Relaxed point defects in B4C (Cm)

Each is one defect in a periodic cell, named by the atoms that it adds and removes. Nearby atoms may have rearranged, and its site needn't be the most stable one. Unless it was free, the lattice is the bulk crystal's, which may come from another functional.

One interstitial Ni atom (B96C24Ni, charge +2, atomic moments summing to 1.7 μB), loosely relaxed in r2SCAN:
121
Lattice="-4.8624 0 8.8414 -8.7529 -5.5945 -0.0006 8.7529 -5.5945 0.0006" pbc="T T T"
B 0.866 -9.74 0.517
B 0.868 -7.041 0.515
B 5.243 -6.956 0.526
B -3.478 -6.94 0.511
B -3.508 -4.232 0.523
B 0.799 -4.19 0.482
B 5.278 -4.25 0.512
B 0.803 -1.4 0.484
B -1.99 -9.287 1.345
B -1.989 -7.499 1.341
B -6.37 -6.4 1.333
B 2.385 -4.79 1.329
B -2.01 -3.698 1.344
B -2.009 -1.898 1.343
B -0.577 -10.267 1.433
B -4.859 -7.478 1.436
B 3.81 -7.488 1.436
B -0.577 -6.514 1.434
B 2.375 -6.532 1.355
B -6.378 -4.657 1.353
B -0.605 -4.701 1.433
B -4.943 -3.697 1.436
B 3.896 -3.707 1.439
Ni 2.092 -2.801 1.37
B -0.605 -0.89 1.435
B 0.935 -9.748 2.278
B -7.876 -6.964 2.312
B -3.409 -6.955 2.289
B 0.936 -7.032 2.277
B 5.318 -6.969 2.279
B -3.434 -4.22 2.276
B 0.874 -4.219 2.312
B 5.345 -4.232 2.29
B -2.529 -8.391 2.802
B -6.945 -5.565 2.807
B 1.808 -5.619 2.806
B -2.559 -2.797 2.793
B -4.299 -8.391 2.939
B -8.757 -5.557 2.918
B -0.004 -5.629 2.917
B -4.353 -2.798 2.909
C 1.072 -8.39 3.103
C -3.299 -5.59 3.105
C 5.452 -5.599 3.107
C 1.102 -2.794 3.121
B -0.273 -2.797 3.54
B -0.261 -8.391 3.609
B -4.64 -5.578 3.593
B 4.111 -5.611 3.594
C -1.603 -8.39 4.095
C -5.988 -5.591 4.078
C 2.763 -5.594 4.079
C -1.597 -2.796 4.077
B -6.792 -8.392 4.446
C -5.059 -8.391 4.402
C -9.458 -5.584 4.402
B -2.43 -5.593 4.424
C -0.705 -5.6 4.402
B -6.806 -2.797 4.42
C -5.08 -2.795 4.391
B -2.43 -0.003 4.424
B 2.812 -6.954 4.944
B -5.931 -6.948 4.946
B -5.938 -4.232 4.942
B -1.555 -4.158 4.942
B 2.825 -4.24 4.946
B -1.551 -1.436 4.942
B -1.564 -9.75 4.952
B -1.56 -7.032 4.951
B -4.421 -9.295 5.766
B -4.421 -7.489 5.763
B -8.798 -6.491 5.765
B -0.051 -6.497 5.769
B -8.805 -4.692 5.767
B -3.003 -4.681 5.85
B -0.046 -4.699 5.763
B -4.428 -3.7 5.752
B -4.428 -1.895 5.751
B -3.004 -10.281 5.852
B -7.378 -7.48 5.855
B 1.371 -7.483 5.853
B -3.002 -6.501 5.854
B -7.381 -3.704 5.854
B 1.376 -3.708 5.858
B -3.002 -0.911 5.852
B -1.488 -9.762 6.696
B -5.86 -6.97 6.689
B -1.486 -7.019 6.695
B 2.888 -6.964 6.689
B -5.864 -4.224 6.687
B -1.483 -4.174 6.688
B 2.895 -4.218 6.689
B -1.481 -1.418 6.688
B -4.982 -8.391 7.206
B -9.368 -5.589 7.214
B -0.614 -5.596 7.213
B -5 -2.797 7.178
B -6.769 -8.391 7.321
B -11.164 -5.59 7.319
B -2.41 -5.599 7.318
B -6.787 -2.798 7.326
C -1.351 -8.391 7.519
C -5.738 -5.598 7.509
C 3.015 -5.59 7.51
C -1.318 -2.796 7.506
B -2.685 -2.795 7.9
B -2.697 -8.391 7.974
B -7.087 -5.579 7.97
B 1.667 -5.609 7.97
C -4.034 -8.392 8.497
C -8.415 -5.587 8.5
C 0.338 -5.601 8.5
C -4.028 -2.793 8.471
B -4.9 -11.157 8.835
B -9.178 -8.393 8.806
C -7.476 -8.391 8.81
B -0.49 -8.392 8.839
C -11.898 -5.577 8.805
B -4.899 -5.625 8.833
C -3.148 -5.608 8.802
C -7.511 -2.796 8.816

One interstitial Ni atom (B96C24Ni, charge +4), loosely relaxed in r2SCAN:
121
Lattice="-4.8624 0 8.8414 -8.7529 -5.5945 -0.0006 8.7529 -5.5945 0.0006" pbc="T T T"
B 0.865 -9.75 0.503
B -3.514 -6.96 0.51
B 0.873 -7.036 0.502
B 5.209 -6.916 0.526
B -3.542 -4.271 0.521
B 0.891 -4.159 0.489
B 5.242 -4.23 0.51
B 0.896 -1.44 0.489
B -2.008 -9.287 1.327
B -2.005 -7.502 1.321
B -6.363 -6.496 1.325
B 2.361 -6.48 1.318
B -6.394 -4.717 1.314
B 2.388 -4.696 1.322
B -2.074 -3.702 1.331
B -2.082 -1.898 1.333
B -0.58 -10.278 1.424
B -4.947 -7.493 1.423
B -0.58 -6.507 1.422
B -0.543 -4.736 1.416
B 3.804 -3.697 1.427
B -0.532 -0.856 1.429
B 3.793 -7.489 1.455
B -4.958 -3.693 1.457
B 0.939 -9.747 2.266
B -7.776 -7.012 2.291
B -3.436 -6.97 2.259
B 0.937 -7.035 2.261
B 5.288 -6.957 2.3
B -3.463 -4.233 2.297
B 0.965 -4.179 2.289
B 5.319 -4.221 2.259
Ni -0.601 -2.788 2.316
B -2.552 -8.392 2.781
B -6.929 -5.577 2.803
B 1.818 -5.61 2.8
B -4.342 -8.393 2.892
B -8.72 -5.561 2.917
B 0.027 -5.63 2.911
B -4.396 -2.798 2.935
B -2.604 -2.798 2.872
C 1.073 -8.391 3.08
C -3.309 -5.608 3.088
C 5.441 -5.584 3.093
C 1.071 -2.8 3.151
B -0.27 -8.39 3.568
B -4.65 -5.607 3.573
B 4.099 -5.58 3.573
C -1.61 -8.391 4.07
C -5.99 -5.589 4.081
C 2.757 -5.597 4.077
C -1.523 -2.799 4.106
B -6.749 -8.391 4.404
C -5.045 -8.389 4.385
B 1.926 -8.391 4.415
C -9.465 -5.563 4.377
B -2.449 -5.614 4.4
C -0.715 -5.623 4.372
B 6.304 -5.578 4.403
C -5.103 -2.796 4.401
B 0.093 -2.811 4.607
B -1.57 -9.742 4.934
B -1.567 -7.041 4.931
B 2.802 -6.956 4.943
B -5.93 -6.936 4.931
B 2.823 -4.252 4.93
B -5.948 -4.229 4.942
B -1.565 -4.191 4.918
B -1.559 -1.406 4.921
B -4.438 -9.301 5.75
B -8.843 -6.492 5.72
B -0.046 -6.504 5.745
B -8.801 -4.685 5.748
B -0.094 -4.697 5.712
B -3.011 -10.283 5.843
B -7.39 -7.493 5.822
B -4.436 -7.487 5.751
B 1.363 -7.483 5.845
B -3.01 -6.501 5.845
B -3.021 -4.679 5.837
B -7.389 -3.701 5.846
B -4.441 -3.699 5.759
B 1.363 -3.688 5.823
B -4.443 -1.898 5.757
B -3.017 -0.916 5.838
B -1.486 -9.766 6.685
B -5.87 -6.957 6.693
B -1.478 -7.015 6.681
B 2.876 -6.969 6.689
B -5.876 -4.217 6.687
B -1.504 -4.172 6.686
B 2.882 -4.232 6.691
B -1.504 -1.42 6.687
B -5.019 -8.392 7.206
B -9.367 -5.601 7.205
B -0.61 -5.585 7.199
B -4.997 -2.796 7.206
B -6.808 -8.391 7.324
B -11.162 -5.598 7.31
B -2.41 -5.59 7.307
B -6.797 -2.796 7.317
C -1.368 -8.385 7.512
C -5.749 -5.592 7.507
C 3.003 -5.594 7.508
C -1.352 -2.797 7.49
B -2.722 -8.393 7.974
B -7.091 -5.579 7.986
B 1.662 -5.606 7.991
B -2.701 -2.798 7.953
C -4.064 -8.394 8.482
C -8.431 -5.601 8.496
C 0.32 -5.585 8.495
C -4.034 -2.798 8.486
C -7.524 -8.391 8.798
B -0.505 -8.39 8.825
C -11.885 -5.594 8.792
B -4.861 -5.599 8.81
C -3.13 -5.594 8.791
B 3.889 -5.595 8.812
C -7.546 -2.798 8.796
B -0.502 -2.798 8.824

One interstitial Ni atom (B96C24Ni, charge -2), loosely relaxed in r2SCAN:
121
Lattice="-4.8624 0 8.8414 -8.7529 -5.5945 -0.0006 8.7529 -5.5945 0.0006" pbc="T T T"
B -4.365 -8.375 0.007
C -7.03 -5.598 0.007
B -0.004 -0.005 0.023
B 0.944 -7.046 0.442
B 0.862 -9.754 0.547
B -3.489 -6.948 0.536
B 5.255 -6.943 0.501
B -3.511 -4.22 0.519
B 5.258 -4.229 0.507
B 0.905 -4.146 0.512
B 0.859 -1.448 0.559
B -1.992 -9.303 1.347
B -1.965 -7.51 1.341
B -0.49 -6.548 1.331
B 2.432 -6.49 1.28
B -0.523 -4.696 1.329
B 2.416 -4.686 1.31
B -1.983 -3.674 1.295
B -1.997 -1.884 1.339
B -0.577 -10.284 1.446
B -4.947 -7.486 1.44
B 3.823 -7.472 1.4
B -6.397 -6.513 1.387
B -6.402 -4.694 1.372
B -4.97 -3.693 1.419
B 3.822 -3.701 1.417
B -0.58 -0.91 1.453
B 1.052 -7.078 2.159
B 0.896 -9.744 2.32
B -3.431 -6.993 2.273
B 5.314 -6.954 2.259
B -3.467 -4.198 2.258
B 0.998 -4.177 2.264
B 5.323 -4.221 2.263
B 0.89 -1.472 2.341
B 1.874 -5.61 2.732
B -2.544 -8.412 2.808
B 0.149 -5.73 2.799
B -6.966 -5.6 2.81
B -2.563 -2.755 2.801
B -4.35 -8.396 2.896
B -8.754 -5.598 2.925
B -4.368 -2.782 2.885
C 0.98 -8.359 3.096
C -3.355 -5.625 3.083
C 5.444 -5.591 3.101
Ni -1.502 -4.698 3.078
C 0.989 -2.855 3.167
B -4.675 -5.578 3.586
B 4.107 -5.582 3.586
B -0.372 -7.887 3.684
B -0.324 -3.256 3.879
C -1.682 -8.489 4.127
C -0.504 -6.341 4.107
C -6.007 -5.577 4.098
C 2.767 -5.586 4.077
C -1.682 -2.686 4.131
C -5.075 -8.381 4.393
B 1.891 -8.366 4.396
C -9.467 -5.587 4.415
B 6.294 -5.591 4.448
C -5.096 -2.781 4.383
B 1.942 -2.793 4.417
B -2.475 -5.64 4.468
B -1.58 -9.784 4.939
B -1.677 -7.134 4.944
B 2.807 -6.953 4.938
B -5.934 -6.948 4.947
B -5.96 -4.204 4.937
B 2.803 -4.221 4.949
B -1.589 -4.01 5.016
B -1.574 -1.387 4.959
B -0.013 -6.403 5.682
B -4.432 -9.286 5.764
B -4.427 -7.484 5.777
B -8.81 -6.48 5.775
B -8.817 -4.684 5.766
B -0.078 -4.498 5.782
B -7.401 -3.682 5.849
B -4.443 -3.685 5.759
B -4.433 -1.891 5.766
B -3.013 -10.276 5.874
B -7.369 -7.458 5.861
B 1.367 -7.46 5.868
B -3.013 -6.489 5.893
B -3.007 -4.654 5.863
B 1.386 -3.649 5.9
B -3.013 -0.891 5.885
B -1.49 -9.754 6.696
B -10.246 -6.988 6.711
B -5.859 -6.959 6.69
B -1.464 -6.994 6.663
B 2.889 -6.959 6.69
B -5.876 -4.202 6.68
B 2.894 -4.209 6.701
B -1.508 -4.112 6.733
B -0.586 -5.538 7.14
B -4.98 -8.388 7.21
B -9.367 -5.578 7.22
B -4.997 -2.789 7.21
B -6.762 -8.37 7.339
B -2.387 -5.561 7.308
B -6.788 -2.785 7.316
B -11.167 -5.58 7.354
C -1.324 -8.364 7.504
C -5.723 -5.582 7.492
C 3.031 -5.589 7.526
C -1.362 -2.74 7.564
B -2.673 -8.401 7.939
B -7.06 -5.577 7.991
B 1.679 -5.589 7.968
B -2.703 -2.783 8.007
C -4.003 -8.427 8.466
C -8.399 -5.584 8.505
C 0.34 -5.585 8.468
C -4.046 -2.784 8.496
C -7.498 -8.385 8.819
B -0.483 -8.382 8.827
B -4.826 -5.606 8.788
C -3.089 -5.582 8.774
C -7.507 -2.779 8.801

One interstitial Ni atom (B96C24Ni, charge -4), loosely relaxed in r2SCAN:
121
Lattice="-4.8624 0 8.8414 -8.7529 -5.5945 -0.0006 8.7529 -5.5945 0.0006" pbc="T T T"
B -0.013 -0.003 0.023
B 0.883 -9.766 0.54
B -3.476 -6.958 0.513
B 0.939 -7.046 0.452
B 5.254 -6.926 0.492
B -3.506 -4.198 0.507
B 5.281 -4.239 0.484
B 0.904 -4.148 0.533
B 0.879 -1.444 0.561
B -1.973 -9.307 1.336
B -1.959 -7.516 1.326
B 2.432 -6.488 1.273
B -0.537 -4.674 1.312
B 2.419 -4.692 1.308
B -1.981 -3.658 1.298
B -1.994 -1.871 1.34
B -0.553 -10.286 1.448
B -4.933 -7.497 1.418
B 3.823 -7.465 1.387
B -6.371 -6.522 1.388
B -0.498 -6.54 1.371
B -6.371 -4.709 1.359
B -4.965 -3.68 1.4
B 3.836 -3.709 1.397
B -0.564 -0.907 1.455
B 1.06 -7.098 2.165
B -3.423 -6.993 2.234
B -3.47 -4.19 2.232
B 5.334 -4.214 2.248
B 5.312 -6.948 2.252
B -7.802 -4.175 2.308
B 0.993 -4.193 2.282
B 0.908 -1.477 2.348
B 1.884 -5.617 2.732
B -2.523 -8.406 2.788
B -6.888 -5.609 2.82
B -2.562 -2.746 2.802
B -4.339 -8.389 2.876
B 0.169 -5.793 2.904
B -8.712 -5.596 2.925
C -3.37 -5.616 2.948
B -4.364 -2.783 2.88
Ni -1.507 -4.807 3
C 1.053 -8.407 3.079
C 5.457 -5.58 3.094
C 0.973 -2.87 3.174
B 4.123 -5.576 3.579
B -0.251 -7.936 3.746
B -0.382 -3.326 3.833
B -4.461 -5.497 3.876
C -1.655 -8.446 4.101
C -5.929 -5.565 4.119
C 2.787 -5.588 4.077
C -1.701 -2.664 4.127
C -0.286 -6.486 4.22
B -2.437 -11.166 4.439
C -5.073 -8.381 4.384
B 1.928 -8.371 4.403
C -9.445 -5.563 4.411
C -5.087 -2.773 4.396
B 1.931 -2.792 4.418
B -2.71 -5.539 4.467
B -1.684 -7.005 4.845
B -1.579 -9.739 4.932
B -5.925 -6.935 4.947
B 2.808 -4.216 4.942
B -1.558 -1.374 4.946
B 2.835 -6.953 4.951
B -5.959 -4.206 4.962
B -1.632 -4.052 4.955
B 0.069 -6.367 5.748
B -4.432 -9.289 5.758
B -4.421 -7.503 5.772
B -8.797 -6.461 5.767
B -8.811 -4.658 5.765
B -0.09 -4.51 5.787
B -4.45 -3.658 5.797
B -4.407 -1.883 5.783
B -3.003 -10.266 5.865
B -7.358 -7.449 5.858
B 1.416 -7.426 5.939
B -3.008 -6.503 5.865
B -3.086 -4.63 5.858
B -7.388 -3.655 5.863
B 1.373 -3.645 5.9
B -2.991 -0.878 5.877
B -1.462 -6.971 6.63
B -1.487 -9.737 6.691
B -10.23 -6.974 6.698
B -5.848 -6.963 6.688
B -5.87 -4.193 6.702
B 2.895 -4.216 6.693
B -1.503 -4.107 6.699
B -5.811 -1.362 6.707
B -4.977 -8.396 7.208
B -9.359 -5.562 7.212
B -0.633 -5.529 7.156
B -4.972 -2.78 7.231
B -6.756 -8.374 7.329
B -11.158 -5.573 7.344
B -2.429 -5.536 7.285
B -6.752 -2.779 7.34
C -1.321 -8.346 7.49
C -5.717 -5.59 7.501
C 3.029 -5.584 7.525
C -1.346 -2.729 7.539
B 1.609 -5.677 7.766
B -2.667 -8.364 7.927
B -7.049 -5.565 8.009
B -2.683 -2.812 7.985
C -3.995 -8.428 8.464
C -8.395 -5.573 8.498
C 0.335 -5.582 8.453
C -4.015 -2.788 8.51
B -9.215 -8.383 8.829
C -7.484 -8.399 8.802
B -0.479 -8.364 8.813
C -11.881 -5.603 8.84
B -4.83 -5.61 8.807
C -3.101 -5.577 8.77
C -7.497 -2.755 8.805

One interstitial Ni atom (B96C24Ni, charge -3, atomic moments summing to 0.7 μB), loosely relaxed in r2SCAN:
121
Lattice="-4.8624 0 8.8414 -8.7529 -5.5945 -0.0006 8.7529 -5.5945 0.0006" pbc="T T T"
B -8.745 -5.601 0.024
C -7.014 -5.604 0.004
B 0.956 -7.045 0.438
B 0.886 -9.762 0.54
B -3.475 -6.953 0.519
B 5.265 -6.936 0.495
B -3.495 -4.207 0.511
B 5.277 -4.229 0.493
B 0.911 -4.145 0.521
B 0.879 -1.449 0.565
B -1.972 -9.304 1.34
B -1.952 -7.513 1.331
B -0.478 -6.545 1.346
B 2.45 -6.488 1.265
B -0.517 -4.689 1.336
B 2.433 -4.685 1.298
B -1.971 -3.671 1.314
B -1.982 -1.882 1.339
B -0.553 -10.285 1.445
B -4.932 -7.493 1.423
B 3.836 -7.467 1.387
B -6.373 -6.521 1.392
B -6.373 -4.706 1.364
B -4.958 -3.682 1.405
B 3.839 -3.702 1.399
B -0.561 -0.908 1.456
B 1.081 -7.095 2.148
B -3.421 -6.994 2.244
B -3.458 -4.189 2.24
B 0.939 -9.761 2.309
B 5.323 -6.951 2.253
B 1.017 -4.187 2.268
B 5.337 -4.214 2.254
B 0.905 -1.477 2.35
B 1.913 -5.613 2.717
B -2.524 -8.404 2.796
B 0.213 -5.758 2.835
B -6.913 -5.606 2.819
B -2.552 -2.754 2.802
B -4.34 -8.39 2.882
B -8.723 -5.594 2.925
B -4.36 -2.782 2.881
C -3.377 -5.614 2.98
C 1.033 -8.39 3.075
C 5.46 -5.583 3.092
Ni -1.482 -4.878 3.088
C 0.976 -2.872 3.172
B 4.129 -5.578 3.585
B -0.292 -7.912 3.7
B -4.547 -5.531 3.776
B -0.361 -3.314 3.861
C -1.657 -8.449 4.114
C -0.341 -6.42 4.13
C -5.963 -5.569 4.119
C 2.79 -5.585 4.076
C -1.692 -2.672 4.128
B -2.44 -11.169 4.44
C -5.072 -8.379 4.388
B 1.911 -8.367 4.397
C -9.451 -5.57 4.412
C -5.089 -2.773 4.393
B 1.935 -2.793 4.418
B -2.686 -5.562 4.49
B -1.575 -9.75 4.934
B -1.686 -7.035 4.879
B 2.819 -6.949 4.942
B 2.807 -4.217 4.944
B -1.564 -1.378 4.949
B -5.93 -6.941 4.952
B -5.963 -4.202 4.956
B -1.63 -4.034 4.973
B 0.018 -6.381 5.692
B -4.432 -9.286 5.761
B -4.426 -7.496 5.78
B -8.803 -6.469 5.771
B -8.812 -4.669 5.764
B -0.084 -4.509 5.774
B -4.455 -3.658 5.791
B -4.425 -1.877 5.777
B -3.004 -10.265 5.866
B -7.364 -7.453 5.86
B 1.381 -7.444 5.892
B -3.022 -6.491 5.884
B -3.067 -4.627 5.877
B -7.397 -3.665 5.857
B 1.377 -3.648 5.897
B -3.001 -0.878 5.879
B -1.463 -6.98 6.629
B -1.486 -9.74 6.692
B -10.238 -6.978 6.702
B -5.852 -6.96 6.692
B 2.901 -6.95 6.699
B -5.877 -4.191 6.696
B 2.894 -4.21 6.697
B -1.504 -4.108 6.705
B -0.608 -5.532 7.137
B -4.978 -8.393 7.211
B -9.362 -5.566 7.215
B -4.993 -2.774 7.226
B -6.757 -8.371 7.333
B -11.16 -5.573 7.348
B -2.407 -5.542 7.293
B -6.774 -2.776 7.327
C -1.313 -8.347 7.491
C -5.716 -5.582 7.499
C 3.039 -5.581 7.532
C -1.352 -2.733 7.546
B -2.662 -8.383 7.922
B 1.668 -5.604 7.922
B -7.052 -5.572 7.995
B -2.691 -2.798 7.991
C -3.99 -8.429 8.46
C -8.393 -5.577 8.499
C 0.34 -5.581 8.456
C -4.03 -2.784 8.502
B -9.215 -8.377 8.832
C -7.483 -8.391 8.808
B -0.473 -8.37 8.815
B -4.819 -5.605 8.797
C -3.084 -5.575 8.767
C -7.496 -2.765 8.803

One interstitial Ni atom (B96C24Ni, charge -1, atomic moments summing to 0.6 μB), loosely relaxed in r2SCAN:
121
Lattice="-4.8624 0 8.8414 -8.7529 -5.5945 -0.0006 8.7529 -5.5945 0.0006" pbc="T T T"
B -0.01 -11.181 0.003
B 4.374 -8.392 0.001
B -0.012 -5.605 0.002
B 0.871 -9.746 0.522
B 0.874 -7.039 0.522
B 5.246 -6.954 0.529
B -3.478 -6.95 0.52
B -3.502 -4.231 0.527
B 0.824 -4.16 0.507
B 5.276 -4.235 0.522
B 0.828 -1.438 0.511
B 2.379 -6.519 1.35
B -6.334 -6.414 1.329
B 2.418 -4.769 1.333
B -2.001 -1.897 1.348
B -0.57 -10.272 1.442
B -1.97 -9.287 1.356
B -1.967 -7.497 1.351
B 3.805 -7.489 1.433
B -4.868 -7.423 1.432
B -0.568 -6.513 1.439
B -6.375 -4.671 1.353
B -0.587 -4.701 1.442
B 3.88 -3.755 1.437
B -4.948 -3.697 1.437
B -1.999 -3.697 1.353
Ni 2.134 -2.79 1.425
B -0.589 -0.893 1.443
B -3.392 -9.814 2.288
B 0.937 -9.753 2.274
B -3.395 -6.962 2.286
B 0.942 -7.03 2.273
B 5.318 -6.968 2.279
B -3.432 -4.218 2.277
B 0.9 -4.207 2.311
B 0.891 -1.394 2.319
B -2.522 -8.389 2.801
B -6.951 -5.575 2.795
B 1.805 -5.617 2.797
B -2.563 -2.793 2.799
B -4.309 -8.391 2.921
B -8.747 -5.577 2.918
B 0.012 -5.615 2.919
B -4.357 -2.796 2.901
C 1.08 -8.39 3.098
C -3.289 -5.589 3.113
C 5.46 -5.595 3.112
C 1.081 -2.805 3.171
B -0.264 -8.393 3.563
B -4.644 -5.601 3.557
B 4.108 -5.589 3.565
B -0.266 -2.788 3.631
C -1.59 -8.389 4.097
C -5.984 -5.596 4.073
C 2.769 -5.594 4.075
C -1.629 -2.793 4.089
C -5.039 -8.39 4.406
B 1.942 -8.392 4.417
C -9.459 -5.586 4.403
B -2.43 -5.585 4.439
C -0.704 -5.597 4.405
C -5.08 -2.795 4.389
B -2.431 -0.007 4.438
B -6.798 -8.395 4.461
B -5.927 -6.958 4.946
B 2.815 -6.954 4.941
B -5.936 -4.235 4.937
B 2.825 -4.231 4.946
B -1.559 -9.751 4.953
B -1.553 -7.027 4.954
B -1.565 -4.141 4.963
B -1.561 -1.446 4.963
B -4.413 -9.294 5.772
B -4.407 -7.495 5.771
B 1.366 -7.478 5.845
B -8.806 -6.505 5.774
B -0.05 -6.483 5.768
B -8.806 -4.701 5.764
B -0.053 -4.68 5.77
B -7.388 -3.706 5.844
B -4.43 -3.698 5.76
B -4.429 -1.899 5.76
B -2.996 -10.279 5.861
B -7.371 -7.483 5.869
B -2.994 -6.502 5.866
B -3.003 -4.682 5.865
B 1.38 -3.702 5.871
B -3.002 -0.911 5.867
B -1.484 -9.765 6.698
B -5.844 -6.97 6.694
B -1.478 -7.014 6.699
B 2.881 -6.966 6.684
B -5.873 -4.221 6.681
B -1.492 -4.15 6.714
B 2.908 -4.218 6.695
B -1.49 -1.44 6.714
B -4.972 -8.391 7.21
B -9.364 -5.598 7.213
B -0.607 -5.585 7.214
B -5.015 -2.797 7.181
B -6.763 -8.391 7.328
B -11.159 -5.595 7.329
B -2.404 -5.592 7.328
B -6.796 -2.798 7.312
C -1.346 -8.389 7.519
C -5.73 -5.595 7.515
C 3.028 -5.591 7.518
C -1.365 -2.793 7.548
B -2.701 -8.393 7.965
B -7.073 -5.588 7.982
B 1.686 -5.605 7.994
B -2.648 -2.805 8.28
C -4.108 -2.799 8.442
C -4.032 -8.393 8.501
C -8.405 -5.585 8.5
C 0.35 -5.598 8.502
B -9.163 -8.388 8.81
C -7.457 -8.387 8.814
C -11.89 -5.576 8.812
C -3.143 -5.61 8.81
C -7.506 -2.796 8.819

One interstitial Ni atom (B96C24Ni, charge +3, atomic moments summing to 0.9 μB), loosely relaxed in r2SCAN:
121
Lattice="-4.8624 0 8.8414 -8.7529 -5.5945 -0.0006 8.7529 -5.5945 0.0006" pbc="T T T"
B 0.865 -9.753 0.511
B -3.512 -6.959 0.512
B 0.872 -7.035 0.508
B 5.204 -6.93 0.522
B -3.546 -4.256 0.519
B 0.891 -4.161 0.497
B 5.243 -4.229 0.511
B 0.893 -1.436 0.501
B -2.002 -9.293 1.329
B -2.002 -7.496 1.326
B -6.364 -6.5 1.334
B 2.368 -6.493 1.332
B -6.384 -4.701 1.329
B 2.388 -4.693 1.332
B -2.061 -3.728 1.315
B -2.065 -1.865 1.316
B -0.58 -10.273 1.426
B -4.949 -7.485 1.421
B 3.787 -7.483 1.44
B -0.579 -6.512 1.421
B -0.563 -4.722 1.41
B -4.965 -3.701 1.441
B 3.803 -3.703 1.423
B -0.557 -0.875 1.421
B 0.941 -9.755 2.266
B -7.772 -7.005 2.291
B -3.435 -6.971 2.257
B 0.939 -7.031 2.261
B 5.288 -6.959 2.288
B -3.463 -4.228 2.285
B 0.972 -4.187 2.289
B 5.319 -4.219 2.257
Ni -0.623 -2.796 2.351
B -2.554 -8.393 2.777
B -6.932 -5.577 2.795
B 1.816 -5.613 2.793
B -4.344 -8.392 2.886
B -8.723 -5.568 2.908
B 0.024 -5.625 2.901
B -4.393 -2.797 2.921
B -2.604 -2.796 2.867
C 1.072 -8.392 3.084
C -3.311 -5.605 3.086
C 5.441 -5.585 3.091
C 1.068 -2.803 3.147
B -0.272 -8.393 3.563
B -4.653 -5.597 3.563
B 4.097 -5.588 3.563
C -1.612 -8.391 4.069
C -5.99 -5.586 4.079
C 2.759 -5.599 4.076
C -1.534 -2.798 4.12
B -6.748 -8.388 4.406
C -5.044 -8.388 4.383
B 1.931 -8.392 4.412
C -9.467 -5.566 4.375
B -2.45 -5.613 4.399
C -0.715 -5.622 4.37
B 6.303 -5.579 4.403
C -5.096 -2.796 4.398
B 0.097 -2.826 4.559
B -1.571 -9.743 4.933
B -1.567 -7.04 4.93
B 2.806 -6.958 4.941
B -5.93 -6.933 4.93
B 2.822 -4.253 4.928
B -5.944 -4.229 4.943
B -1.571 -4.191 4.924
B -1.564 -1.405 4.928
B -8.843 -6.486 5.723
B -0.047 -6.504 5.747
B -8.802 -4.683 5.748
B -0.096 -4.7 5.712
B -3.012 -10.282 5.843
B -4.439 -9.3 5.75
B -7.393 -7.49 5.819
B -4.438 -7.486 5.752
B 1.366 -7.483 5.842
B -3.01 -6.502 5.844
B -3.023 -4.683 5.838
B -7.387 -3.701 5.845
B -4.44 -3.697 5.762
B 1.362 -3.688 5.818
B -4.44 -1.898 5.76
B -3.018 -0.913 5.842
B -1.488 -9.764 6.686
B -5.871 -6.957 6.692
B -1.48 -7.015 6.682
B 2.878 -6.969 6.688
B -5.874 -4.216 6.689
B -1.505 -4.173 6.688
B 2.881 -4.233 6.69
B -1.504 -1.418 6.688
B -5.019 -8.392 7.207
B -9.367 -5.597 7.206
B -0.61 -5.586 7.201
B -4.995 -2.795 7.209
B -6.811 -8.392 7.322
B -11.163 -5.596 7.315
B -2.412 -5.591 7.311
B -6.795 -2.796 7.317
C -1.368 -8.384 7.512
C -5.748 -5.593 7.508
C 3.007 -5.594 7.509
C -1.353 -2.797 7.492
B -2.718 -8.394 7.982
B -7.087 -5.579 7.999
B 1.668 -5.607 8.002
B -2.699 -2.795 7.965
C -4.063 -8.395 8.484
C -8.43 -5.598 8.495
C 0.323 -5.587 8.494
C -4.033 -2.797 8.491
C -7.522 -8.39 8.802
B -0.502 -8.39 8.831
C -11.883 -5.593 8.803
B -4.858 -5.598 8.816
C -3.127 -5.597 8.8
B 3.892 -5.596 8.82
C -7.537 -2.798 8.8
B -0.499 -2.797 8.828
